Relaxed crystal structures

TiCuSb (F-43m), relaxed in r2SCAN+rVV10:
{"group": "F-43m", "cell": {"a": 6.063}, "sites": [["Sb", "4a", 0, 0, 0], ["Ti", "4b", 0.5, 0.5, 0.5], ["Cu", "4c", 0.25, 0.25, 0.25]]}

TiCuSb (Cmcm), relaxed in r2SCAN+rVV10:
{"group": "Cmcm", "cell": {"a": 4.693, "b": 7.483, "c": 5.718}, "sites": [["Ti", "4a", 0, 0, 0], ["Cu", "4c", 0, 0.3268, 0.25], ["Sb", "4c", 0, 0.664, 0.25]]}

Ru2CuSb (Fm-3m), relaxed in r2SCAN+rVV10:
{"group": "Fm-3m", "cell": {"a": 6.123}, "sites": [["Sb", "4a", 0, 0, 0], ["Cu", "4b", 0.5, 0.5, 0.5], ["Ru", "8c", 0.25, 0.25, 0.25]]}

Rh3CuSb2 (P-3m1), relaxed in r2SCAN+rVV10:
{"group": "P-3m1", "cell": {"a": 4.441, "c": 5.491}, "sites": [["Cu", "1a", 0, 0, 0], ["Rh", "1b", 0, 0, 0.5], ["Rh", "2d", "1/3", "2/3", 0.2314], ["Sb", "2d", "1/3", "2/3", 0.7283]]}

Rh2Cu2Sb (R-3m), relaxed in r2SCAN+rVV10:
{"group": "R-3m", "cell": {"a": 4.148, "c": 14.379}, "sites": [["Sb", "3a", 0, 0, 0], ["Cu", "6c", 0, 0, 0.1842], ["Rh", "6c", 0, 0, 0.4023]]}
